Relaxed structures from a DFT study of an O vacancy holding one H in amorphous In-Zn oxide (In:Zn = 1:5)

They can include metastable forms and reference structures, such as a clean host or a free molecule. Learned potentials proposed many of the starting structures, and made any amorphous part.

A periodic cell (HIn12O77Zn60, charge +1), relaxed in r2SCAN:
150
Lattice="12.1805 0 0 0 12.1805 0 0 0 12.1805" pbc="T T T"
O 4.838 10.522 0.216
O 9.464 1.43 0.338
Zn 1.131 11.981 0.27
O 0.838 1.775 0.78
Zn 4.996 2.704 0.76
Zn 9.006 9.102 0.848
Zn 6.612 10.871 0.77
Zn 7.694 1.12 1.044
O 8.716 7.158 1.031
In 1.22 4.146 1.196
O 1.067 6.265 1.201
Zn 10.682 6.96 1.248
O 4.249 0.951 1.25
O 11.16 3.915 1.319
Zn 2.967 6.661 1.269
O 11.062 8.975 1.358
In 11.014 1.784 1.516
Zn 7.717 4.439 1.504
O 6.757 2.691 1.615
O 3.34 3.571 1.577
O 4.085 8.212 1.559
O 6.115 5.656 1.702
Zn 0.934 9.048 1.658
Zn 3.657 10.154 1.699
O 1.801 10.828 1.655
O 7.282 9.316 1.8
Zn 2.65 1.747 2.03
Zn 7.056 7.337 2.15
O 6.783 12.074 2.463
O 9.509 11.473 2.584
Zn 4.656 4.699 2.723
Zn 10.805 10.079 3.005
Zn 4.97 0.238 3.053
O 10.844 6.411 3.102
Zn 10.516 4.47 3.152
O 3.326 5.968 3.243
O 8.568 4.119 3.329
O 1.014 4.265 3.31
Zn 0.66 6.316 3.258
O 1.611 8.166 3.301
Zn 7.053 2.517 3.51
Zn 3.682 7.879 3.509
In 7.809 10.497 3.486
O 3.918 10.791 3.534
O 10.902 1.876 3.56
Zn 1.891 11.25 3.596
O 1.931 1.096 3.669
Zn 9.588 0.524 4.059
O 5.756 3.887 4.132
O 7.449 6.949 4.059
O 9.393 9.114 4.107
O 0.154 10.425 4.111
Zn 9.454 7.173 4.256
In 0.544 2.61 4.467
Zn 7.253 5.103 4.54
O 4.874 0.889 4.922
O 8.013 1.585 4.902
Zn 2.534 5.101 4.853
O 11.088 4.045 5.168
O 4.536 8.283 5.156
In 0.916 8.575 5.24
Zn 4.735 10.322 5.247
O 0.924 6.351 5.328
Zn 6.489 8.047 5.349
O 6.784 10.088 5.272
In 9.368 3.023 5.627
O 2.618 3.154 5.596
O 9.963 11.667 5.634
In 2.881 0.943 5.69
Zn 4.648 3.517 5.654
H 9.762 6.69 5.831
O 2.081 11.142 5.795
Zn 9.64 9.649 5.911
In 12.111 11.485 5.979
Zn 6.376 0.979 6.145
O 0.471 1.353 6.114
O 8.023 4.478 6.346
O 4.016 5.338 6.264
O 11.537 9.213 6.45
In 11.758 5.44 6.582
Zn 3.747 7.25 6.645
O 2.124 8.328 6.971
O 5.591 2.581 7.113
O 7.082 7.574 7.112
O 4.733 10.519 7.249
Zn 2.849 10.159 7.338
Zn 6.866 10.319 7.314
O 9.959 2.189 7.482
In 9.326 0.083 7.585
Zn 2.377 3.27 7.598
In 8.518 6.19 7.584
O 7.23 0.107 7.654
Zn 11.939 2.172 7.742
O 2.909 1.243 7.781
Zn 7.143 3.462 7.818
O 0.597 4.034 7.834
O 9.013 9.99 7.769
O 11.383 11.62 7.973
Zn 4.799 5.026 8.1
O 10.511 5.873 8.168
Zn 10.966 9.749 8.245
O 4.384 6.901 8.501
Zn 1.052 8.359 8.646
Zn 4.575 1.805 8.659
O 6.734 5.21 8.822
O 1.678 10.343 8.884
O 3.714 3.662 8.974
Zn 2.008 0.149 9.116
In 6.266 7.546 9.101
O 6.625 9.637 9.214
Zn 4.893 10.563 9.29
O 0.525 1.422 9.4
O 7.652 2.547 9.468
Zn 9.61 2.446 9.594
Zn 0.379 4.776 9.65
O 1.3 6.617 9.645
O 8.559 7.351 9.62
O 9.467 0.453 9.707
O 11.52 8.666 9.653
Zn 8.508 9.426 9.669
O 5.104 0.336 9.838
Zn 7.117 0.614 9.797
Zn 10.531 7.005 9.776
Zn 11.462 12.154 9.818
Zn 3.194 7.178 9.984
O 3.902 9.039 10.258
O 11.035 3.489 10.36
Zn 6.97 4.014 10.524
Zn 3.368 4.253 10.8
Zn 2.262 9.972 10.765
Zn 0.466 2.387 11.02
O 2.464 11.944 11.023
O 1.48 4.038 11.23
O 6.222 7.297 11.243
O 9.382 9.882 11.315
O 5.249 3.863 11.419
Zn 8.138 6.68 11.442
Zn 0.753 6.93 11.527
Zn 11.437 9.579 11.502
Zn 4.293 0.075 11.637
O 3.51 6.12 11.614
O 11.009 6.335 11.551
O 11.598 11.557 11.619
Zn 9.403 11.869 11.581
O 7.354 12.109 11.671
Zn 10.25 4.478 11.833
O 8.29 4.714 11.812
Zn 4.94 8.629 11.912
O 1.134 8.833 11.871
Zn 5.374 5.746 12.1

A periodic cell (HIn12O77Zn60, charge +1), relaxed in HSE06:
150
Lattice="12.1805 0 0 0 12.1805 0 0 0 12.1805" pbc="T T T"
O 4.835 10.517 0.227
Zn 1.125 11.976 0.267
O 9.475 1.402 0.37
O 0.833 1.774 0.774
Zn 4.999 2.71 0.779
Zn 9.011 9.104 0.85
Zn 6.602 10.875 0.785
O 8.72 7.162 1.021
Zn 7.701 1.103 1.065
O 4.245 0.957 1.25
In 1.216 4.154 1.191
O 1.067 6.261 1.195
Zn 10.681 6.966 1.247
O 11.162 3.92 1.299
Zn 2.96 6.661 1.268
O 11.059 8.978 1.371
In 11.026 1.81 1.504
Zn 7.704 4.436 1.494
O 6.762 2.682 1.622
O 3.332 3.584 1.575
O 4.066 8.213 1.566
O 6.108 5.662 1.699
Zn 0.924 9.055 1.66
Zn 3.653 10.155 1.709
O 1.795 10.828 1.661
O 7.289 9.314 1.802
Zn 2.647 1.759 2.022
Zn 7.078 7.33 2.155
O 6.778 12.057 2.478
O 9.488 11.455 2.616
Zn 4.655 4.718 2.736
Zn 10.796 10.075 3.027
Zn 4.968 0.237 3.061
Zn 10.525 4.458 3.15
O 10.847 6.398 3.094
O 8.57 4.131 3.313
O 0.979 4.243 3.293
O 3.302 5.958 3.257
Zn 0.66 6.305 3.256
O 1.594 8.163 3.314
O 10.919 1.87 3.534
Zn 7.074 2.557 3.518
Zn 3.661 7.867 3.515
In 7.806 10.48 3.485
O 3.918 10.791 3.543
Zn 1.888 11.257 3.6
O 1.94 1.104 3.669
Zn 9.603 0.532 4.06
O 5.762 3.91 4.142
O 7.46 6.946 4.062
O 9.388 9.106 4.123
O 0.155 10.422 4.126
Zn 9.467 7.169 4.253
In 0.542 2.595 4.454
Zn 7.278 5.104 4.547
O 4.87 0.919 4.921
O 8.034 1.61 4.902
Zn 2.521 5.104 4.879
O 11.078 4.021 5.176
O 4.55 8.261 5.15
In 0.896 8.559 5.239
Zn 4.745 10.292 5.241
O 0.901 6.34 5.336
O 6.791 10.08 5.266
Zn 6.506 8.041 5.357
O 2.62 3.153 5.587
O 9.976 11.681 5.643
In 2.886 0.953 5.683
In 9.373 3.019 5.662
Zn 4.651 3.517 5.654
H 9.793 6.663 5.836
O 2.075 11.175 5.794
Zn 9.653 9.666 5.913
In 12.117 11.494 5.978
Zn 6.382 0.997 6.137
O 0.461 1.359 6.099
O 3.997 5.329 6.286
O 8.041 4.474 6.36
O 11.543 9.209 6.447
In 11.737 5.423 6.572
Zn 3.753 7.251 6.65
O 2.12 8.328 6.946
O 5.593 2.589 7.117
O 7.093 7.547 7.117
O 4.725 10.511 7.242
Zn 2.834 10.162 7.311
Zn 6.862 10.339 7.311
O 9.962 2.177 7.491
O 7.244 0.113 7.637
In 9.332 0.077 7.589
Zn 2.383 3.281 7.588
In 8.519 6.178 7.597
Zn 11.949 2.169 7.736
O 2.905 1.248 7.769
Zn 7.139 3.463 7.83
O 0.597 4.04 7.824
O 9.02 10.001 7.774
O 11.39 11.627 7.963
Zn 4.792 5.031 8.113
O 10.507 5.876 8.156
Zn 10.971 9.761 8.233
O 4.399 6.91 8.504
Zn 1.055 8.36 8.633
Zn 4.564 1.802 8.651
O 6.738 5.205 8.824
O 1.688 10.344 8.872
O 3.707 3.665 8.981
Zn 2.005 0.152 9.113
In 6.276 7.543 9.096
O 6.622 9.624 9.198
Zn 4.893 10.553 9.28
O 0.525 1.425 9.4
O 7.652 2.543 9.475
Zn 9.61 2.437 9.587
Zn 0.394 4.777 9.64
O 1.309 6.627 9.643
O 8.557 7.346 9.617
O 11.521 8.672 9.636
O 9.471 0.447 9.703
Zn 8.503 9.42 9.664
O 5.101 0.332 9.835
Zn 7.11 0.619 9.814
Zn 10.531 7.017 9.762
Zn 11.46 12.165 9.811
Zn 3.206 7.177 9.987
O 3.894 9.042 10.263
O 11.032 3.487 10.353
Zn 6.971 4.006 10.529
Zn 3.37 4.25 10.812
Zn 2.255 9.974 10.756
Zn 0.464 2.398 11.015
O 2.458 11.942 11.022
O 1.478 4.042 11.234
O 6.216 7.298 11.23
O 9.376 9.876 11.313
O 5.252 3.862 11.427
Zn 8.129 6.679 11.44
O 11.009 6.346 11.538
Zn 0.748 6.941 11.521
Zn 11.431 9.58 11.495
Zn 4.284 0.061 11.64
O 3.512 6.121 11.617
O 11.601 11.551 11.605
Zn 9.402 11.866 11.577
O 7.356 12.106 11.682
Zn 10.255 4.493 11.814
O 8.29 4.717 11.808
Zn 4.924 8.625 11.915
O 1.126 8.839 11.87
Zn 5.374 5.748 12.095

A periodic cell (In12O78Zn60), relaxed in r2SCAN:
150
Lattice="12.1805 0 0 0 12.1805 0 0 0 12.1805" pbc="T T T"
O 4.868 10.514 0.261
Zn 1.16 11.987 0.265
O 9.452 1.399 0.355
O 0.875 1.781 0.759
Zn 4.991 2.706 0.764
Zn 9.023 9.116 0.918
Zn 6.628 10.862 0.875
Zn 7.69 1.112 1.085
O 8.716 7.165 1.065
In 1.213 4.154 1.193
O 1.079 6.275 1.216
O 4.268 0.946 1.269
O 11.16 3.895 1.299
Zn 2.97 6.673 1.287
Zn 10.698 6.951 1.254
O 11.071 8.97 1.4
In 11.047 1.763 1.469
Zn 7.709 4.455 1.525
O 6.752 2.697 1.626
O 3.339 3.574 1.585
O 4.117 8.202 1.579
O 6.099 5.666 1.711
Zn 0.941 9.05 1.68
Zn 3.668 10.141 1.727
O 1.817 10.83 1.661
O 7.317 9.325 1.902
Zn 2.66 1.75 2.039
Zn 7.035 7.349 2.169
O 6.818 12.076 2.545
O 9.541 11.458 2.607
Zn 4.656 4.69 2.744
Zn 4.99 0.245 3.089
O 10.864 6.354 3.083
Zn 10.808 10.053 3.085
Zn 10.528 4.404 3.155
O 8.559 4.137 3.329
O 0.996 4.26 3.302
O 3.327 5.951 3.275
Zn 0.676 6.308 3.281
O 1.649 8.16 3.303
O 10.928 1.91 3.509
Zn 7.072 2.532 3.522
Zn 3.71 7.854 3.524
In 7.889 10.504 3.606
O 3.93 10.798 3.555
Zn 1.906 11.261 3.606
O 1.936 1.102 3.674
Zn 9.639 0.56 4.055
O 7.446 6.933 4.074
Zn 9.441 7.131 4.136
O 0.198 10.385 4.12
O 5.765 3.892 4.155
O 9.435 9.103 4.208
In 0.546 2.628 4.485
Zn 7.265 5.095 4.59
O 4.866 0.926 4.946
O 8.02 1.603 4.918
Zn 2.539 5.122 4.917
O 11.067 4.038 5.18
O 4.56 8.268 5.165
O 0.944 6.36 5.339
In 0.994 8.576 5.256
O 6.764 10.075 5.31
Zn 4.732 10.306 5.27
Zn 6.514 8.033 5.381
O 2.627 3.165 5.606
O 10.002 11.718 5.612
In 2.862 0.95 5.71
In 9.37 3.013 5.691
Zn 4.654 3.492 5.671
O 2.09 11.144 5.807
In 12.089 11.466 5.972
O 0.491 1.342 6.105
O 9.948 6.927 6.057
Zn 9.781 9.033 6.118
Zn 6.379 0.977 6.165
O 4.052 5.33 6.292
O 8.05 4.496 6.393
In 11.623 5.567 6.545
O 11.718 9.283 6.567
Zn 3.797 7.244 6.671
O 2.19 8.323 6.989
O 5.607 2.58 7.141
O 7.098 7.551 7.14
Zn 6.899 10.28 7.319
O 4.731 10.514 7.268
Zn 2.845 10.176 7.364
In 9.329 0.022 7.537
O 9.955 2.162 7.523
O 7.24 0.069 7.645
Zn 2.348 3.299 7.615
In 8.633 6.221 7.606
Zn 11.946 2.178 7.725
O 2.909 1.249 7.8
O 0.566 4.046 7.755
O 9.093 9.918 7.791
Zn 7.14 3.497 7.852
O 11.4 11.711 7.996
Zn 4.799 5.019 8.136
Zn 11.057 9.869 8.339
O 10.608 5.699 8.418
O 4.4 6.902 8.531
Zn 1.042 8.348 8.619
Zn 4.572 1.805 8.678
O 6.712 5.205 8.877
O 1.654 10.343 8.897
O 3.696 3.657 8.99
Zn 1.997 0.149 9.127
In 6.3 7.517 9.114
O 6.65 9.626 9.219
Zn 4.916 10.557 9.29
O 0.537 1.443 9.409
O 7.626 2.538 9.493
Zn 0.154 4.821 9.527
Zn 9.578 2.413 9.582
O 1.294 6.634 9.628
O 8.568 7.351 9.645
O 9.404 0.401 9.707
O 11.527 8.691 9.694
Zn 8.54 9.425 9.682
O 5.127 0.331 9.847
Zn 7.139 0.59 9.816
Zn 10.534 7.053 9.832
Zn 11.423 0.054 9.858
Zn 3.18 7.2 9.979
O 3.906 9.059 10.272
O 10.992 3.432 10.386
Zn 6.953 4.01 10.553
Zn 3.318 4.29 10.794
Zn 2.247 9.962 10.77
Zn 0.493 2.452 10.995
O 2.495 11.933 11.026
O 1.428 4.122 11.224
O 6.23 7.301 11.265
O 5.215 3.872 11.428
O 9.381 9.867 11.359
Zn 8.142 6.686 11.474
Zn 0.778 6.893 11.52
Zn 11.446 9.588 11.547
O 3.502 6.149 11.619
O 11.015 6.327 11.583
O 11.607 11.572 11.636
Zn 9.367 11.845 11.604
Zn 4.329 0.053 11.653
O 7.326 12.091 11.725
Zn 10.236 4.472 11.834
O 8.277 4.72 11.833
Zn 4.949 8.636 11.914
O 1.139 8.819 11.893
Zn 5.36 5.75 12.105

A periodic cell (In12O78Zn60), relaxed in HSE06:
150
Lattice="12.1805 0 0 0 12.1805 0 0 0 12.1805" pbc="T T T"
O 4.867 10.509 0.268
Zn 1.15 11.985 0.264
O 9.466 1.374 0.387
O 0.863 1.779 0.759
Zn 4.993 2.71 0.787
Zn 9.027 9.113 0.91
Zn 6.619 10.865 0.883
Zn 7.698 1.098 1.105
O 8.721 7.166 1.05
In 1.206 4.16 1.191
O 1.078 6.269 1.213
O 4.26 0.95 1.269
O 11.159 3.901 1.284
Zn 2.962 6.673 1.284
Zn 10.699 6.958 1.254
O 11.066 8.975 1.41
In 11.052 1.791 1.469
Zn 7.697 4.451 1.518
O 6.758 2.686 1.637
O 3.331 3.585 1.589
O 4.098 8.203 1.584
O 6.093 5.67 1.71
Zn 0.928 9.059 1.682
Zn 3.662 10.144 1.732
O 1.811 10.831 1.665
O 7.325 9.321 1.896
Zn 2.654 1.761 2.032
Zn 7.059 7.339 2.171
O 9.519 11.447 2.636
O 6.811 12.058 2.554
Zn 4.655 4.709 2.759
Zn 4.987 0.241 3.096
O 10.867 6.348 3.079
Zn 10.801 10.058 3.102
Zn 10.538 4.4 3.156
O 8.562 4.15 3.318
O 0.957 4.238 3.286
O 3.303 5.943 3.289
Zn 0.679 6.296 3.279
O 1.632 8.159 3.313
O 10.936 1.908 3.497
Zn 7.089 2.572 3.533
Zn 3.688 7.846 3.527
In 7.881 10.485 3.595
O 3.928 10.794 3.561
Zn 1.903 11.267 3.609
O 1.942 1.11 3.676
Zn 9.645 0.564 4.059
O 7.46 6.933 4.075
Zn 9.457 7.136 4.141
O 0.198 10.385 4.131
O 5.77 3.915 4.168
O 9.43 9.103 4.215
In 0.543 2.614 4.475
Zn 7.29 5.097 4.598
O 4.863 0.94 4.949
O 8.038 1.63 4.922
Zn 2.533 5.126 4.946
O 11.061 4.022 5.191
O 4.572 8.249 5.157
O 0.929 6.353 5.344
In 0.975 8.565 5.253
O 6.772 10.064 5.301
Zn 4.742 10.281 5.263
Zn 6.527 8.026 5.384
O 2.632 3.163 5.601
O 10.021 11.74 5.624
In 2.867 0.959 5.704
In 9.376 3.011 5.721
Zn 4.657 3.498 5.677
O 2.083 11.174 5.804
In 12.095 11.474 5.973
O 0.488 1.349 6.095
O 9.965 6.925 6.058
Zn 9.79 9.039 6.117
Zn 6.388 0.995 6.159
O 4.032 5.325 6.315
O 8.073 4.499 6.411
In 11.621 5.549 6.538
O 11.725 9.287 6.559
Zn 3.803 7.251 6.676
O 2.184 8.325 6.963
O 5.613 2.587 7.145
O 7.106 7.515 7.139
Zn 2.831 10.179 7.337
Zn 6.892 10.298 7.313
O 4.723 10.504 7.261
In 9.338 0.018 7.54
O 9.959 2.153 7.528
O 7.258 0.07 7.627
Zn 2.353 3.298 7.61
In 8.657 6.23 7.594
Zn 11.952 2.173 7.72
O 2.909 1.248 7.789
O 0.569 4.047 7.751
O 9.101 9.921 7.79
Zn 7.133 3.513 7.864
O 11.406 11.714 7.991
Zn 4.78 5.025 8.156
Zn 11.06 9.874 8.324
O 10.617 5.707 8.401
O 4.41 6.916 8.533
Zn 1.047 8.351 8.608
Zn 4.567 1.801 8.67
O 6.692 5.198 8.891
O 1.666 10.344 8.887
O 3.687 3.654 9
Zn 1.992 0.153 9.126
In 6.313 7.498 9.105
O 6.648 9.601 9.196
Zn 4.921 10.541 9.281
O 0.538 1.447 9.412
O 7.626 2.538 9.497
Zn 0.162 4.822 9.518
Zn 9.576 2.41 9.572
O 1.303 6.646 9.627
O 8.573 7.337 9.632
O 9.408 0.399 9.702
O 11.527 8.696 9.678
Zn 8.534 9.413 9.672
O 5.127 0.323 9.845
Zn 7.136 0.599 9.833
Zn 10.54 7.058 9.821
Zn 11.421 0.064 9.852
Zn 3.192 7.201 9.983
O 3.898 9.062 10.28
O 10.989 3.435 10.379
Zn 6.947 4.001 10.558
Zn 3.32 4.282 10.811
Zn 2.242 9.966 10.764
Zn 0.486 2.461 10.995
O 2.487 11.933 11.027
O 1.428 4.121 11.235
O 6.227 7.299 11.252
O 5.216 3.867 11.442
O 9.375 9.861 11.35
Zn 8.134 6.679 11.468
Zn 0.774 6.904 11.517
Zn 11.441 9.589 11.537
O 3.505 6.148 11.622
O 11.016 6.335 11.574
O 11.609 11.564 11.621
Zn 9.37 11.843 11.599
Zn 4.318 0.04 11.654
O 7.332 12.091 11.735
Zn 10.238 4.482 11.82
O 8.276 4.718 11.83
Zn 4.937 8.631 11.916
O 1.132 8.824 11.893
Zn 5.361 5.75 12.101

A periodic cell (HIn12O77Zn60, charge -1), relaxed in r2SCAN:
150
Lattice="12.1805 0 0 0 12.1805 0 0 0 12.1805" pbc="T T T"
Zn 1.1 11.938 0.224
O 4.871 10.529 0.27
O 9.529 1.32 0.456
Zn 5.033 2.691 0.806
O 0.825 1.706 0.862
Zn 8.995 9.1 0.902
Zn 6.621 10.884 0.89
Zn 7.744 1.112 1.145
O 8.674 7.154 1.078
In 1.247 4.139 1.216
O 1.055 6.261 1.202
O 4.274 0.946 1.288
O 11.148 3.919 1.343
Zn 2.957 6.673 1.26
Zn 10.636 6.963 1.301
O 11.036 8.964 1.414
Zn 7.758 4.473 1.534
In 11.031 1.811 1.638
O 6.807 2.71 1.642
O 3.359 3.54 1.625
O 4.093 8.214 1.562
Zn 0.889 9.092 1.647
O 1.804 10.845 1.642
O 6.124 5.651 1.745
Zn 3.64 10.148 1.708
O 7.301 9.327 1.902
Zn 2.647 1.713 2.052
Zn 7.023 7.352 2.187
O 6.802 12.088 2.579
Zn 4.645 4.69 2.731
O 9.502 11.452 2.657
Zn 4.967 0.228 3.095
Zn 10.787 10.047 3.07
Zn 10.606 4.497 3.225
O 3.322 5.964 3.237
O 10.822 6.449 3.164
O 0.91 4.244 3.272
Zn 0.674 6.338 3.253
O 1.632 8.231 3.265
O 8.614 4.163 3.353
Zn 7.082 2.541 3.534
Zn 3.66 7.884 3.507
O 3.9 10.79 3.548
In 7.833 10.49 3.607
Zn 1.893 11.258 3.591
O 1.927 1.104 3.71
O 10.879 1.949 3.689
Zn 9.571 0.54 4.101
O 5.744 3.876 4.133
O 7.411 6.965 4.094
O 0.169 10.446 4.092
Zn 9.42 7.174 4.329
O 9.425 9.117 4.253
Zn 7.233 5.107 4.535
In 0.583 2.678 4.559
O 4.842 0.893 4.949
O 8.033 1.623 4.92
Zn 2.586 5.193 4.937
O 1.012 6.36 5.215
O 4.477 8.288 5.173
O 11.146 4.138 5.301
In 0.983 8.555 5.251
O 6.69 10.095 5.299
Zn 4.651 10.33 5.31
Zn 6.442 8.073 5.373
In 9.419 3.067 5.628
O 2.62 3.189 5.612
O 9.972 11.672 5.648
In 2.861 0.913 5.738
Zn 4.646 3.517 5.664
O 2.101 11.086 5.835
In 12.1 11.502 5.942
H 9.551 6.766 5.976
Zn 6.374 0.991 6.124
O 0.55 1.33 6.131
Zn 9.774 9.583 6.086
O 7.938 4.414 6.301
O 4.08 5.355 6.302
O 11.692 9.334 6.506
Zn 3.787 7.27 6.713
In 11.813 5.532 6.79
O 5.554 2.565 7.116
O 6.938 7.527 7.135
O 2.104 8.241 7.058
Zn 6.881 10.339 7.341
O 4.667 10.48 7.318
Zn 2.784 10.061 7.443
O 10 2.163 7.464
In 9.304 0.023 7.61
O 7.203 0.148 7.616
Zn 2.412 3.257 7.633
In 8.376 6.131 7.569
O 8.886 10 7.707
O 2.931 1.252 7.827
Zn 11.977 2.072 7.774
Zn 7.095 3.43 7.817
O 0.623 3.899 7.915
O 11.388 11.707 7.982
Zn 4.798 5.053 8.155
Zn 0.673 7.416 8.26
Zn 11.909 9.899 8.41
O 10.006 5.214 8.48
O 4.376 6.923 8.577
Zn 4.613 1.794 8.698
O 6.683 5.182 8.843
O 1.58 10.477 8.9
O 3.744 3.657 9.014
Zn 9.704 3.268 9.147
Zn 1.994 0.212 9.177
In 6.259 7.621 9.157
O 6.647 9.683 9.286
Zn 4.949 10.633 9.32
O 7.825 2.633 9.436
O 0.482 1.397 9.496
O 8.507 7.393 9.612
O 11.481 8.461 9.567
Zn 8.646 9.469 9.574
O 9.272 0.157 9.73
Zn 0.526 4.624 9.738
Zn 10.427 6.809 9.671
O 1.39 6.42 9.806
Zn 11.244 0.117 9.858
O 5.223 0.393 9.897
Zn 7.29 0.665 9.87
Zn 3.177 7.22 10.051
O 3.879 9.086 10.283
O 11.13 3.519 10.453
Zn 7.013 4.008 10.529
Zn 2.191 9.955 10.709
Zn 3.433 4.242 10.845
O 2.516 11.939 11.048
Zn 0.436 2.319 11.134
O 1.59 3.887 11.32
O 6.228 7.321 11.294
O 9.375 9.801 11.348
Zn 8.17 6.731 11.448
Zn 11.38 9.494 11.408
O 5.309 3.845 11.462
Zn 0.642 6.953 11.535
O 10.915 6.381 11.579
O 11.598 11.475 11.563
Zn 4.344 0.069 11.662
O 3.562 6.101 11.655
Zn 9.383 11.789 11.665
O 8.295 4.748 11.833
O 7.35 12.125 11.8
Zn 10.25 4.491 11.871
Zn 4.946 8.659 11.919
O 1.078 8.84 11.858
Zn 5.423 5.745 12.127

A periodic cell (HIn12O77Zn60, charge -1), relaxed in HSE06:
150
Lattice="12.1805 0 0 0 12.1805 0 0 0 12.1805" pbc="T T T"
Zn 1.093 11.933 0.224
O 4.869 10.526 0.275
O 9.543 1.296 0.49
Zn 5.038 2.694 0.822
O 0.821 1.704 0.853
Zn 9.003 9.103 0.905
Zn 6.611 10.888 0.901
O 8.677 7.159 1.071
Zn 7.752 1.095 1.165
In 1.248 4.149 1.214
O 1.056 6.257 1.199
O 4.27 0.95 1.286
O 11.154 3.925 1.331
Zn 2.952 6.677 1.259
Zn 10.634 6.971 1.307
O 11.031 8.967 1.435
Zn 7.743 4.471 1.519
In 11.045 1.837 1.625
O 6.814 2.699 1.647
O 3.356 3.55 1.625
O 4.075 8.22 1.565
O 1.797 10.845 1.646
O 6.119 5.658 1.738
Zn 0.877 9.1 1.65
Zn 3.635 10.154 1.713
O 7.309 9.328 1.902
Zn 2.644 1.722 2.044
Zn 7.044 7.347 2.192
O 6.796 12.071 2.59
Zn 4.648 4.704 2.739
O 9.483 11.441 2.691
Zn 4.965 0.228 3.102
Zn 10.777 10.048 3.096
Zn 10.605 4.482 3.229
O 3.31 5.96 3.239
Zn 0.671 6.328 3.249
O 10.822 6.434 3.164
O 0.894 4.22 3.26
O 8.61 4.175 3.336
O 1.619 8.234 3.277
Zn 7.113 2.586 3.54
Zn 3.641 7.879 3.51
In 7.829 10.477 3.603
O 3.9 10.789 3.554
Zn 1.89 11.26 3.597
O 1.936 1.108 3.709
O 10.901 1.946 3.661
Zn 9.592 0.55 4.109
O 5.75 3.894 4.14
O 7.419 6.964 4.097
O 0.169 10.445 4.104
Zn 9.427 7.173 4.33
O 9.418 9.113 4.27
In 0.585 2.661 4.546
Zn 7.252 5.109 4.543
O 8.06 1.649 4.921
Zn 2.579 5.186 4.94
O 4.837 0.911 4.95
O 1.004 6.349 5.205
O 4.489 8.271 5.167
O 11.139 4.118 5.307
In 0.964 8.53 5.251
O 6.698 10.086 5.292
Zn 4.662 10.307 5.304
Zn 6.455 8.067 5.382
O 2.622 3.181 5.601
In 2.864 0.921 5.732
In 9.426 3.065 5.674
Zn 4.648 3.514 5.664
O 9.99 11.685 5.659
O 2.097 11.116 5.832
In 12.108 11.503 5.944
H 9.561 6.754 5.994
Zn 6.381 1.007 6.114
O 0.541 1.331 6.117
Zn 9.786 9.596 6.094
O 7.95 4.411 6.311
O 4.059 5.344 6.315
O 11.702 9.334 6.499
Zn 3.789 7.267 6.711
In 11.812 5.523 6.78
O 2.1 8.239 7.035
O 5.557 2.569 7.119
O 6.947 7.506 7.14
Zn 6.89 10.353 7.336
O 4.659 10.477 7.31
Zn 2.77 10.064 7.416
O 10.004 2.156 7.483
In 9.311 0.017 7.615
O 7.22 0.152 7.592
Zn 2.42 3.258 7.623
In 8.375 6.121 7.577
O 8.891 10.01 7.711
O 2.927 1.252 7.816
Zn 11.986 2.071 7.766
Zn 7.09 3.434 7.828
O 0.63 3.894 7.907
O 11.391 11.704 7.978
Zn 4.79 5.057 8.163
Zn 0.669 7.399 8.249
Zn 11.924 9.898 8.399
O 9.977 5.21 8.5
O 4.389 6.931 8.575
Zn 4.604 1.788 8.69
O 6.678 5.176 8.843
O 1.589 10.481 8.888
O 3.741 3.657 9.019
Zn 1.983 0.215 9.174
Zn 9.699 3.268 9.159
In 6.266 7.618 9.151
O 6.641 9.67 9.267
Zn 4.949 10.624 9.306
O 7.818 2.633 9.444
O 0.477 1.4 9.498
O 8.499 7.394 9.614
O 11.487 8.46 9.552
Zn 8.636 9.464 9.573
O 9.272 0.161 9.725
Zn 0.53 4.625 9.724
Zn 10.418 6.817 9.669
Zn 11.243 0.121 9.849
O 1.392 6.423 9.805
O 5.22 0.388 9.894
Zn 7.292 0.67 9.886
Zn 3.184 7.217 10.045
O 3.869 9.086 10.285
O 11.134 3.523 10.454
Zn 7.01 4.008 10.531
Zn 2.185 9.958 10.699
Zn 3.434 4.241 10.853
O 2.507 11.937 11.046
Zn 0.443 2.332 11.128
O 1.589 3.896 11.328
O 6.219 7.322 11.281
O 9.373 9.798 11.347
Zn 8.157 6.732 11.448
Zn 11.375 9.495 11.396
O 5.309 3.846 11.471
Zn 0.639 6.96 11.53
O 11.6 11.47 11.545
O 10.915 6.394 11.578
Zn 4.333 0.057 11.662
O 3.562 6.106 11.655
Zn 9.385 11.79 11.657
O 8.297 4.752 11.827
O 7.357 12.123 11.811
Zn 10.259 4.509 11.862
Zn 4.927 8.656 11.919
O 1.068 8.845 11.857
Zn 5.418 5.749 12.122
